Relaxed structures from a DFT study of ZrCp(NMe2)3 adsorbed on hydroxylated wurtzite ZnO(10-10), with 3.0 terminal OH, 3.0 bridging OH and 3.0 H2O per nm²

They can include metastable forms and reference structures, such as a clean host or a free molecule. Learned potentials proposed many of the starting structures, and made any amorphous part.

A slab (C11H55N3O80Zn64Zr), relaxed in r2SCAN+rVV10 with the first 88 atoms held:
214
Lattice="12.9027 0 0 0 10.3924 0 0 0 38" pbc="T T F"
H 1.854 4.167 5.003
H 8.318 4.17 5.008
H 1.847 9.373 5
H 8.319 9.37 5.009
H 6.069 4.037 5.57
H 12.515 4.037 5.569
H 6.075 9.238 5.571
H 12.517 9.236 5.568
O 1.286 4.003 5.761
O 5.088 4.026 5.765
O 7.744 4.007 5.762
O 11.533 4.026 5.764
O 1.282 9.206 5.76
O 5.092 9.226 5.764
O 7.747 9.205 5.763
O 11.533 9.224 5.76
H 4.942 3.122 6.176
H 11.389 3.121 6.174
H 4.946 8.321 6.171
H 11.388 8.32 6.169
H 1.544 2.453 6.562
H 7.999 2.456 6.565
H 1.546 7.647 6.561
H 8.002 7.651 6.565
O 4.84 1.925 7.349
O 11.291 1.925 7.347
Zn 1.596 5.087 7.326
Zn 8.048 5.091 7.327
O 4.841 7.121 7.347
O 11.292 7.121 7.347
Zn 1.595 10.286 7.326
Zn 8.048 10.287 7.33
Zn 4.858 0.016 7.388
Zn 11.307 0.016 7.384
O 1.598 1.899 7.387
O 8.049 1.902 7.389
Zn 4.857 5.213 7.388
Zn 11.308 5.212 7.388
O 1.599 7.095 7.386
O 8.051 7.097 7.39
Zn 3.285 2.573 8.286
Zn 6.37 2.577 8.334
Zn 9.738 2.574 8.288
Zn 12.822 2.575 8.333
O 3.223 4.545 8.29
O 9.675 4.546 8.292
Zn 3.287 7.769 8.285
Zn 6.372 7.772 8.333
Zn 9.739 7.77 8.288
Zn 12.823 7.772 8.332
O 3.223 9.742 8.289
O 9.676 9.742 8.292
O 0.008 4.541 8.365
O 6.46 4.542 8.366
O 0.007 9.737 8.365
O 6.46 9.737 8.367
O 3.217 1.942 10.145
O 9.669 1.943 10.146
O 3.217 7.139 10.144
O 9.669 7.139 10.147
O 0 1.941 10.18
O 6.451 1.942 10.181
Zn 0.002 5.164 10.217
Zn 3.221 5.161 10.169
Zn 6.453 5.164 10.218
Zn 9.673 5.161 10.171
O 0 7.138 10.18
O 6.451 7.138 10.181
Zn 0.001 10.359 10.217
Zn 3.221 10.357 10.169
Zn 6.452 10.36 10.218
Zn 9.673 10.357 10.171
Zn 1.617 2.58 11.08
Zn 4.825 2.575 11.082
Zn 8.068 2.58 11.08
Zn 11.278 2.576 11.082
O 1.624 4.546 11.136
O 4.824 4.545 11.131
O 8.075 4.546 11.136
O 11.277 4.545 11.132
Zn 1.617 7.777 11.079
Zn 4.826 7.771 11.081
Zn 8.068 7.777 11.08
Zn 11.279 7.772 11.082
O 1.623 9.742 11.136
O 4.824 9.74 11.131
O 8.075 9.743 11.136
O 11.276 9.74 11.132
O 8.059 7.155 12.943
O 1.602 1.963 12.956
O 4.836 1.964 12.958
O 8.052 1.963 12.952
O 11.298 1.961 12.956
Zn 1.608 5.191 12.996
Zn 4.826 5.181 12.99
Zn 8.058 5.187 12.987
Zn 11.305 5.177 12.99
O 11.297 7.149 12.952
O 1.601 7.159 12.958
O 4.828 7.153 12.956
Zn 1.609 10.382 12.991
Zn 4.839 10.383 12.978
Zn 8.068 10.389 12.985
Zn 11.291 10.381 12.98
Zn 0 2.586 13.916
Zn 3.216 2.605 13.875
Zn 6.449 2.579 13.909
Zn 9.671 2.577 13.878
O 9.675 4.548 13.889
O 3.214 4.577 13.945
O 6.447 4.553 13.915
Zn 3.213 7.764 13.903
Zn 6.451 7.783 13.877
Zn 9.675 7.777 13.872
Zn 12.896 7.768 13.919
O 3.227 9.738 13.889
O 9.675 9.75 13.903
O 12.898 9.747 13.914
O 6.457 9.76 13.91
O 0.01 4.562 13.955
Zn 3.314 0.017 15.718
O 9.664 1.943 15.723
O 3.221 1.984 15.724
Zn 9.746 5.191 15.726
O 6.453 7.158 15.734
O 9.67 7.155 15.718
O 6.452 1.964 15.788
O 12.891 1.972 15.793
Zn 3.273 5.175 15.82
Zn 6.376 5.189 15.769
Zn 12.86 5.174 15.833
O 3.203 7.147 15.778
O 12.897 7.144 15.792
Zn 6.401 10.386 15.766
Zn 9.757 10.369 15.753
Zn 12.818 10.388 15.768
O 1.626 9.763 16.594
Zn 4.83 2.631 16.702
Zn 11.259 2.623 16.703
O 8.067 4.508 16.668
O 11.268 4.53 16.723
Zn 1.616 7.738 16.732
Zn 8.061 7.688 16.729
Zn 4.841 7.842 16.671
Zn 11.275 7.809 16.724
O 4.843 9.749 16.707
O 8.071 9.699 16.687
O 11.289 9.722 16.743
Zn 1.62 2.505 16.75
Zn 8.078 2.508 16.756
O 1.621 4.534 16.793
O 4.844 4.54 16.751
H 1.674 10.309 17.432
H 8.109 5.082 17.483
H 8.118 10.25 17.512
H 1.639 4.869 17.77
H 11.097 5.673 17.846
H 4.743 0.523 17.873
H 11.186 0.527 17.911
H 4.882 5.736 17.91
O 1.926 1.345 18.282
O 4.589 1.417 18.313
O 8.379 1.421 18.322
O 11.036 1.43 18.326
O 8.31 6.592 18.297
O 10.946 6.569 18.291
O 5.012 6.664 18.266
H 3.604 1.412 18.492
H 10.053 1.44 18.517
H 9.964 6.592 18.485
O 1.423 7.561 18.624
H 0.257 3.522 18.737
H 3.217 3.715 18.761
H 1.346 1.479 19.038
H 7.622 6.696 18.96
H 1.085 8.414 18.982
H 7.804 1.585 19.074
H 4.4 6.866 19.063
H 4.879 9.072 19.406
N 1.649 4.971 19.478
H 3.122 9.28 19.451
C 0.415 4.209 19.585
H 12.456 4.884 19.583
C 2.839 4.157 19.692
H 11.804 7.833 19.936
C 3.983 8.945 20.031
H 3.665 4.767 20.084
H 11.71 9.588 20.139
H 2.683 3.331 20.401
N 3.84 7.544 20.447
H 0.364 3.592 20.496
Zr 1.807 6.864 20.638
C 12.1 8.66 20.585
N 0.637 8.705 20.739
H 5.922 7.538 20.758
H 4.098 9.618 20.891
H 0.795 0.375 21.124
C 5.003 7.191 21.252
H 5.086 6.111 21.37
H 11.582 8.534 21.555
C 1.017 9.798 21.6
H 2.087 9.784 21.82
H 1.666 3.937 22.142
H 12.353 5.45 22.275
H 4.979 7.648 22.251
C 1.623 4.97 22.443
C 0.456 5.767 22.514
H 0.477 9.801 22.565
C 2.715 5.755 22.838
H 3.738 5.423 22.903
C 0.832 7.036 23.007
C 2.229 7.044 23.183
H 0.159 7.855 23.201
H 2.82 7.875 23.538

A slab (C11H55N3O80Zn64Zr), relaxed in r2SCAN+rVV10 with the first 88 atoms held:
214
Lattice="12.9027 0 0 0 10.3924 0 0 0 38" pbc="T T F"
H 1.854 4.167 5.003
H 8.318 4.17 5.008
H 1.847 9.373 5
H 8.319 9.37 5.009
H 6.069 4.037 5.57
H 12.515 4.037 5.569
H 6.075 9.238 5.571
H 12.517 9.236 5.568
O 1.286 4.003 5.761
O 5.088 4.026 5.765
O 7.744 4.007 5.762
O 11.533 4.026 5.764
O 1.282 9.206 5.76
O 5.092 9.226 5.764
O 7.747 9.205 5.763
O 11.533 9.224 5.76
H 4.942 3.122 6.176
H 11.389 3.121 6.174
H 4.946 8.321 6.171
H 11.388 8.32 6.169
H 1.544 2.453 6.562
H 7.999 2.456 6.565
H 1.546 7.647 6.561
H 8.002 7.651 6.565
O 4.84 1.925 7.349
O 11.291 1.925 7.347
Zn 1.596 5.087 7.326
Zn 8.048 5.091 7.327
O 4.841 7.121 7.347
O 11.292 7.121 7.347
Zn 1.595 10.286 7.326
Zn 8.048 10.287 7.33
Zn 4.858 0.016 7.388
Zn 11.307 0.016 7.384
O 1.598 1.899 7.387
O 8.049 1.902 7.389
Zn 4.857 5.213 7.388
Zn 11.308 5.212 7.388
O 1.599 7.095 7.386
O 8.051 7.097 7.39
Zn 3.285 2.573 8.286
Zn 6.37 2.577 8.334
Zn 9.738 2.574 8.288
Zn 12.822 2.575 8.333
O 3.223 4.545 8.29
O 9.675 4.546 8.292
Zn 3.287 7.769 8.285
Zn 6.372 7.772 8.333
Zn 9.739 7.77 8.288
Zn 12.823 7.772 8.332
O 3.223 9.742 8.289
O 9.676 9.742 8.292
O 0.008 4.541 8.365
O 6.46 4.542 8.366
O 0.007 9.737 8.365
O 6.46 9.737 8.367
O 3.217 1.942 10.145
O 9.669 1.943 10.146
O 3.217 7.139 10.144
O 9.669 7.139 10.147
O 0 1.941 10.18
O 6.451 1.942 10.181
Zn 0.002 5.164 10.217
Zn 3.221 5.161 10.169
Zn 6.453 5.164 10.218
Zn 9.673 5.161 10.171
O 0 7.138 10.18
O 6.451 7.138 10.181
Zn 0.001 10.359 10.217
Zn 3.221 10.357 10.169
Zn 6.452 10.36 10.218
Zn 9.673 10.357 10.171
Zn 1.617 2.58 11.08
Zn 4.825 2.575 11.082
Zn 8.068 2.58 11.08
Zn 11.278 2.576 11.082
O 1.624 4.546 11.136
O 4.824 4.545 11.131
O 8.075 4.546 11.136
O 11.277 4.545 11.132
Zn 1.617 7.777 11.079
Zn 4.826 7.771 11.081
Zn 8.068 7.777 11.08
Zn 11.279 7.772 11.082
O 1.623 9.742 11.136
O 4.824 9.74 11.131
O 8.075 9.743 11.136
O 11.276 9.74 11.132
O 1.599 7.157 12.949
O 1.599 1.965 12.953
O 4.847 1.962 12.958
O 8.053 1.965 12.955
O 11.296 1.962 12.958
Zn 1.608 5.188 12.991
Zn 4.841 5.182 12.985
Zn 8.06 5.191 12.989
Zn 11.295 5.183 12.986
O 4.844 7.154 12.952
O 8.049 7.16 12.952
O 11.296 7.156 12.956
Zn 1.61 10.388 12.988
Zn 4.846 10.383 12.981
Zn 8.061 10.389 12.988
Zn 11.295 10.382 12.982
Zn 0 2.582 13.919
Zn 3.219 2.585 13.878
Zn 6.452 2.582 13.92
Zn 9.672 2.586 13.879
O 0.001 4.56 13.934
O 3.223 4.556 13.903
O 6.456 4.559 13.929
O 9.674 4.558 13.906
Zn 0.002 7.776 13.913
Zn 3.218 7.78 13.871
Zn 6.446 7.777 13.913
Zn 9.67 7.78 13.869
O 0.003 9.754 13.923
O 3.226 9.753 13.893
O 6.456 9.756 13.927
O 9.674 9.753 13.901
Zn 9.755 0.005 15.741
O 3.216 1.96 15.724
O 9.673 1.969 15.732
O 3.213 7.157 15.713
O 9.663 7.153 15.718
Zn 3.312 10.388 15.737
O -0.001 1.968 15.797
O 6.456 1.966 15.799
Zn 3.299 5.193 15.752
Zn 6.38 5.189 15.787
Zn 9.754 5.187 15.752
Zn 12.841 5.185 15.797
O 6.441 7.162 15.79
O 12.9 7.16 15.789
Zn 6.386 10.386 15.786
Zn 12.844 10.388 15.78
Zn 4.818 2.632 16.702
Zn 11.278 2.636 16.716
O 1.623 4.516 16.695
O 4.834 4.54 16.734
O 8.071 4.516 16.7
Zn 8.07 7.712 16.735
Zn 4.807 7.826 16.705
Zn 11.271 7.829 16.675
O 1.631 9.71 16.662
O 4.838 9.737 16.733
O 8.078 9.719 16.687
O 11.287 9.737 16.724
Zn 1.628 2.517 16.766
Zn 8.08 2.506 16.77
O 11.283 4.549 16.751
Zn 1.626 7.7 16.768
H 1.673 5.096 17.513
H 8.111 5.065 17.523
H 1.685 10.275 17.481
H 8.13 10.268 17.514
H 4.737 0.538 17.908
H 11.2 0.507 17.871
H 4.72 5.747 17.925
H 11.172 5.765 17.939
O 1.935 1.405 18.311
O 4.592 1.44 18.323
O 8.406 1.425 18.335
O 11.07 1.405 18.313
O 1.921 6.581 18.297
O 4.548 6.648 18.325
O 8.354 6.661 18.329
O 11.004 6.676 18.326
H 3.611 1.449 18.517
H 10.091 1.428 18.518
H 3.548 6.64 18.479
H 10.017 6.681 18.503
H 12.745 4.114 18.879
H 7.749 6.861 19.049
H 1.343 1.538 19.057
H 7.831 1.578 19.09
H 1.384 6.811 19.086
H 1.018 9.173 19.111
H 12.217 8.748 19.316
H 10.268 3.884 19.383
C 0.248 8.918 19.854
C 0.008 4.154 19.969
H 0.894 4.777 20.146
H 0.254 3.134 20.306
H 10.127 8.658 20.261
C 10.593 3.841 20.437
H 2.7 8.188 20.358
H 0.12 9.816 20.484
N 0.644 7.749 20.621
H 10.809 2.785 20.655
N 11.752 4.667 20.674
H 9.032 6.265 20.73
H 9.757 4.151 21.063
C 1.981 7.97 21.163
C 10.169 8.114 21.193
C 9.581 6.856 21.445
Zr 12.134 6.474 21.585
H 2.332 7.089 21.698
H 2.01 8.829 21.853
C 10.842 8.524 22.368
H 11.399 9.442 22.492
H 0.259 3.728 22.798
C 9.882 6.487 22.777
N 0.429 5.79 23.111
H 9.589 5.57 23.267
C 10.658 7.521 23.35
C 0.666 4.426 23.53
H 1.742 4.226 23.64
H 0.744 7.763 23.779
C 0.944 6.731 24.083
H 2.033 6.634 24.199
H 11.05 7.535 24.356
H 0.198 4.212 24.504
H 0.495 6.581 25.078

A slab (C11H55N3O80Zn64Zr), relaxed in r2SCAN+rVV10 with the first 88 atoms held:
214
Lattice="12.9027 0 0 0 10.3924 0 0 0 38" pbc="T T F"
H 1.854 4.167 5.003
H 8.318 4.17 5.008
H 1.847 9.373 5
H 8.319 9.37 5.009
H 6.069 4.037 5.57
H 12.515 4.037 5.569
H 6.075 9.238 5.571
H 12.517 9.236 5.568
O 1.286 4.003 5.761
O 5.088 4.026 5.765
O 7.744 4.007 5.762
O 11.533 4.026 5.764
O 1.282 9.206 5.76
O 5.092 9.226 5.764
O 7.747 9.205 5.763
O 11.533 9.224 5.76
H 4.942 3.122 6.176
H 11.389 3.121 6.174
H 4.946 8.321 6.171
H 11.388 8.32 6.169
H 1.544 2.453 6.562
H 7.999 2.456 6.565
H 1.546 7.647 6.561
H 8.002 7.651 6.565
O 4.84 1.925 7.349
O 11.291 1.925 7.347
Zn 1.596 5.087 7.326
Zn 8.048 5.091 7.327
O 4.841 7.121 7.347
O 11.292 7.121 7.347
Zn 1.595 10.286 7.326
Zn 8.048 10.287 7.33
Zn 4.858 0.016 7.388
Zn 11.307 0.016 7.384
O 1.598 1.899 7.387
O 8.049 1.902 7.389
Zn 4.857 5.213 7.388
Zn 11.308 5.212 7.388
O 1.599 7.095 7.386
O 8.051 7.097 7.39
Zn 3.285 2.573 8.286
Zn 6.37 2.577 8.334
Zn 9.738 2.574 8.288
Zn 12.822 2.575 8.333
O 3.223 4.545 8.29
O 9.675 4.546 8.292
Zn 3.287 7.769 8.285
Zn 6.372 7.772 8.333
Zn 9.739 7.77 8.288
Zn 12.823 7.772 8.332
O 3.223 9.742 8.289
O 9.676 9.742 8.292
O 0.008 4.541 8.365
O 6.46 4.542 8.366
O 0.007 9.737 8.365
O 6.46 9.737 8.367
O 3.217 1.942 10.145
O 9.669 1.943 10.146
O 3.217 7.139 10.144
O 9.669 7.139 10.147
O 0 1.941 10.18
O 6.451 1.942 10.181
Zn 0.002 5.164 10.217
Zn 3.221 5.161 10.169
Zn 6.453 5.164 10.218
Zn 9.673 5.161 10.171
O 0 7.138 10.18
O 6.451 7.138 10.181
Zn 0.001 10.359 10.217
Zn 3.221 10.357 10.169
Zn 6.452 10.36 10.218
Zn 9.673 10.357 10.171
Zn 1.617 2.58 11.08
Zn 4.825 2.575 11.082
Zn 8.068 2.58 11.08
Zn 11.278 2.576 11.082
O 1.624 4.546 11.136
O 4.824 4.545 11.131
O 8.075 4.546 11.136
O 11.277 4.545 11.132
Zn 1.617 7.777 11.079
Zn 4.826 7.771 11.081
Zn 8.068 7.777 11.08
Zn 11.279 7.772 11.082
O 1.623 9.742 11.136
O 4.824 9.74 11.131
O 8.075 9.743 11.136
O 11.276 9.74 11.132
O 8.049 1.963 12.95
O 8.051 7.155 12.942
O 1.602 1.961 12.952
O 4.838 1.963 12.957
O 11.292 1.955 12.953
Zn 1.615 5.194 12.989
Zn 4.832 5.179 12.992
Zn 8.046 5.188 12.99
Zn 11.288 5.19 12.977
O 1.608 7.161 12.961
O 4.821 7.152 12.959
O 11.305 7.161 12.962
Zn 1.614 10.382 12.99
Zn 4.834 10.381 12.983
Zn 8.059 10.389 12.987
Zn 11.293 10.375 12.983
Zn 3.218 2.599 13.875
Zn 6.449 2.586 13.912
Zn 9.667 2.579 13.871
Zn 12.899 2.575 13.901
O -0.001 4.553 13.915
O 3.212 4.572 13.937
O 6.448 4.559 13.932
O 9.672 4.551 13.89
Zn 0.013 7.775 13.927
Zn 3.217 7.761 13.932
Zn 6.44 7.776 13.894
Zn 9.664 7.781 13.861
O 3.222 9.735 13.9
O 0.002 9.752 13.925
O 6.452 9.754 13.911
O 9.673 9.753 13.905
O 3.207 1.933 15.709
O 9.664 1.96 15.722
Zn 9.725 5.186 15.728
O 9.665 7.151 15.707
Zn 3.302 10.353 15.744
Zn 9.749 10.388 15.749
O 6.463 1.941 15.777
O 12.886 1.96 15.782
Zn 3.318 5.224 15.797
Zn 6.356 5.213 15.802
Zn 12.812 5.198 15.752
O 0.016 7.161 15.815
O 3.198 7.179 15.81
O 6.454 7.174 15.75
Zn 6.391 10.361 15.772
Zn 12.838 10.373 15.782
Zn 1.622 2.49 16.713
Zn 4.825 2.619 16.651
Zn 11.262 2.631 16.691
O 1.587 4.522 16.694
O 4.827 4.505 16.715
O 8.062 4.514 16.681
O 11.273 4.545 16.723
Zn 8.059 7.683 16.743
Zn 11.259 7.838 16.657
O 1.613 9.696 16.686
O 8.078 9.7 16.69
O 11.285 9.744 16.744
O 4.842 9.752 16.739
Zn 8.067 2.51 16.753
Zn 4.862 7.822 16.82
Zn 1.633 7.681 16.858
H 8.125 5.079 17.5
H 8.122 10.246 17.516
H 1.666 10.291 17.484
H 1.573 4.989 17.552
H 11.141 5.698 17.802
H 11.184 0.549 17.91
H 4.764 0.556 17.86
H 4.855 5.88 18.099
O 1.921 1.39 18.277
O 8.396 1.442 18.327
O 4.612 1.453 18.301
O 11.04 1.451 18.328
O 8.393 6.614 18.313
O 11.034 6.602 18.26
O 4.902 6.798 18.417
H 3.632 1.458 18.48
H 10.054 1.466 18.513
H 10.057 6.641 18.489
O 1.397 6.801 18.615
H 0.438 6.67 18.657
H 2.673 3.946 18.811
H 3.526 9.622 18.929
H 1.323 1.554 19.011
H 7.702 6.713 18.976
H 7.824 1.611 19.08
H 0.192 3.368 19.316
H 1.887 9.084 19.344
H 3.799 7.426 19.457
C 2.89 9.245 19.734
C 2.759 4.196 19.875
H 3.48 5.035 19.93
H 12.416 8.538 20.021
N 3.439 7.993 20.279
H 5.4 8.773 20.286
H 3.253 3.348 20.37
C 0.478 3.541 20.367
N 1.497 4.544 20.493
H 11.554 6.061 20.477
H 2.845 10.005 20.517
H 0.804 2.575 20.787
H 12.478 3.841 20.899
C 12.603 7.96 20.915
Zr 1.794 6.481 21.018
C 4.702 8.291 20.979
C 12.143 6.65 21.16
H 5.143 7.365 21.338
H 4.525 8.961 21.82
C 0.458 8.375 22.04
H 0.942 9.333 22.162
H 3.006 3.899 22.418
C 12.608 6.255 22.438
N 3.107 5.994 22.574
H 12.442 5.297 22.909
C 0.44 7.325 22.987
C 3.41 4.668 23.072
H 4.496 4.508 23.166
H 3.249 7.982 23.267
C 3.541 6.969 23.551
H 4.633 6.966 23.684
H 0.926 7.329 23.949
H 2.98 4.512 24.075
H 3.102 6.765 24.542

A slab (C11H55N3O80Zn64Zr), relaxed in r2SCAN+rVV10 with the first 88 atoms held:
214
Lattice="12.9027 0 0 0 10.3924 0 0 0 38" pbc="T T F"
H 1.854 4.167 5.003
H 8.318 4.17 5.008
H 1.847 9.373 5
H 8.319 9.37 5.009
H 6.069 4.037 5.57
H 12.515 4.037 5.569
H 6.075 9.238 5.571
H 12.517 9.236 5.568
O 1.286 4.003 5.761
O 5.088 4.026 5.765
O 7.744 4.007 5.762
O 11.533 4.026 5.764
O 1.282 9.206 5.76
O 5.092 9.226 5.764
O 7.747 9.205 5.763
O 11.533 9.224 5.76
H 4.942 3.122 6.176
H 11.389 3.121 6.174
H 4.946 8.321 6.171
H 11.388 8.32 6.169
H 1.544 2.453 6.562
H 7.999 2.456 6.565
H 1.546 7.647 6.561
H 8.002 7.651 6.565
O 4.84 1.925 7.349
O 11.291 1.925 7.347
Zn 1.596 5.087 7.326
Zn 8.048 5.091 7.327
O 4.841 7.121 7.347
O 11.292 7.121 7.347
Zn 1.595 10.286 7.326
Zn 8.048 10.287 7.33
Zn 4.858 0.016 7.388
Zn 11.307 0.016 7.384
O 1.598 1.899 7.387
O 8.049 1.902 7.389
Zn 4.857 5.213 7.388
Zn 11.308 5.212 7.388
O 1.599 7.095 7.386
O 8.051 7.097 7.39
Zn 3.285 2.573 8.286
Zn 6.37 2.577 8.334
Zn 9.738 2.574 8.288
Zn 12.822 2.575 8.333
O 3.223 4.545 8.29
O 9.675 4.546 8.292
Zn 3.287 7.769 8.285
Zn 6.372 7.772 8.333
Zn 9.739 7.77 8.288
Zn 12.823 7.772 8.332
O 3.223 9.742 8.289
O 9.676 9.742 8.292
O 0.008 4.541 8.365
O 6.46 4.542 8.366
O 0.007 9.737 8.365
O 6.46 9.737 8.367
O 3.217 1.942 10.145
O 9.669 1.943 10.146
O 3.217 7.139 10.144
O 9.669 7.139 10.147
O 0 1.941 10.18
O 6.451 1.942 10.181
Zn 0.002 5.164 10.217
Zn 3.221 5.161 10.169
Zn 6.453 5.164 10.218
Zn 9.673 5.161 10.171
O 0 7.138 10.18
O 6.451 7.138 10.181
Zn 0.001 10.359 10.217
Zn 3.221 10.357 10.169
Zn 6.452 10.36 10.218
Zn 9.673 10.357 10.171
Zn 1.617 2.58 11.08
Zn 4.825 2.575 11.082
Zn 8.068 2.58 11.08
Zn 11.278 2.576 11.082
O 1.624 4.546 11.136
O 4.824 4.545 11.131
O 8.075 4.546 11.136
O 11.277 4.545 11.132
Zn 1.617 7.777 11.079
Zn 4.826 7.771 11.081
Zn 8.068 7.777 11.08
Zn 11.279 7.772 11.082
O 1.623 9.742 11.136
O 4.824 9.74 11.131
O 8.075 9.743 11.136
O 11.276 9.74 11.132
O 1.596 1.96 12.95
O 4.84 1.958 12.954
O 8.049 1.962 12.951
O 11.295 1.959 12.955
Zn 1.608 5.189 12.99
Zn 4.839 5.183 12.983
Zn 8.062 5.192 12.987
Zn 11.296 5.185 12.984
O 1.598 7.158 12.952
O 4.844 7.155 12.954
O 8.053 7.161 12.953
O 11.299 7.158 12.96
Zn 1.606 10.384 12.991
Zn 4.84 10.379 12.983
Zn 8.062 10.386 12.99
Zn 11.295 10.379 12.985
Zn -0.001 2.58 13.915
Zn 3.215 2.582 13.876
Zn 6.446 2.581 13.909
Zn 9.669 2.584 13.87
O 0.002 4.559 13.932
O 3.222 4.554 13.901
O 6.455 4.558 13.922
O 9.675 4.557 13.902
Zn 0.004 7.774 13.927
Zn 3.218 7.777 13.876
Zn 6.449 7.777 13.911
Zn 9.672 7.782 13.874
O 3.222 9.749 13.9
O 0 9.751 13.932
O 6.454 9.754 13.925
O 9.675 9.755 13.909
O 3.206 1.954 15.718
O 9.66 1.961 15.719
Zn 9.756 5.197 15.744
O 3.22 7.151 15.721
O 9.665 7.162 15.725
Zn 3.296 10.382 15.747
O 6.44 1.963 15.785
O 12.892 1.957 15.788
Zn 3.301 5.186 15.751
Zn 6.381 5.191 15.778
Zn 12.845 5.19 15.793
O 0.006 7.164 15.81
O 6.452 7.163 15.788
Zn 6.377 10.384 15.782
Zn 9.761 10.389 15.755
Zn 12.837 10.377 15.794
Zn 8.065 2.517 16.737
Zn 4.807 2.628 16.695
Zn 11.27 2.645 16.683
O 1.621 4.502 16.684
O 4.84 4.536 16.727
O 8.072 4.524 16.684
O 11.284 4.553 16.736
Zn 4.819 7.827 16.702
Zn 11.269 7.822 16.7
O 1.62 9.696 16.69
O 4.832 9.736 16.735
O 8.071 9.718 16.692
Zn 1.613 2.508 16.766
Zn 1.643 7.691 16.787
Zn 8.072 7.709 16.755
O 11.287 9.734 16.756
H 1.685 5.065 17.51
H 8.117 5.07 17.512
H 1.675 10.29 17.494
H 8.108 10.268 17.516
H 4.725 0.547 17.911
H 11.162 0.559 17.917
H 4.772 5.737 17.907
H 11.176 5.737 17.921
O 1.931 1.392 18.288
O 4.561 1.447 18.322
O 8.351 1.463 18.328
O 10.999 1.471 18.3
O 1.986 6.529 18.292
O 4.616 6.637 18.321
O 8.376 6.639 18.332
O 11.013 6.64 18.332
H 3.562 1.453 18.467
H 10.015 1.485 18.483
H 3.624 6.625 18.493
H 10.023 6.647 18.504
H 0.003 8.878 18.897
H 1.412 1.517 19.108
H 7.758 1.634 19.064
H 1.489 6.762 19.084
H 7.794 6.803 19.079
H 2.384 9.932 19.6
H 0.518 3.632 19.705
H 9.427 10.013 19.665
C 0.515 8.739 19.841
H 10.565 8.672 19.858
H 11.942 2.806 20.203
C 1.757 9.306 20.215
C 10.025 9.451 20.395
H 2.66 2.863 20.498
C 0.032 3.101 20.543
H 9.816 1.716 20.879
C 0.026 7.993 20.948
N 0.805 1.94 20.952
H 12.004 7.439 20.973
H 9.317 8.965 21.084
N 10.936 10.319 21.1
C 2.154 2.333 21.32
H 12.829 3.832 21.359
Zr 12.899 0.101 21.609
H 2.768 1.459 21.561
C 2.013 8.943 21.557
C 10.255 1.082 21.662
C 0.946 8.126 22.006
H 2.88 9.227 22.137
H 10.95 1.708 22.24
H 2.165 3.004 22.193
H 9.453 0.783 22.352
H 0.847 7.699 22.993
N 12.821 0.272 23.673
H 1.87 1.048 23.793
H 10.934 9.786 23.922
C 1.103 0.602 24.432
C 11.815 10.051 24.509
H 1.546 10.108 24.919
H 12.184 9.13 24.993
H 0.884 1.331 25.227
H 11.494 0.335 25.316
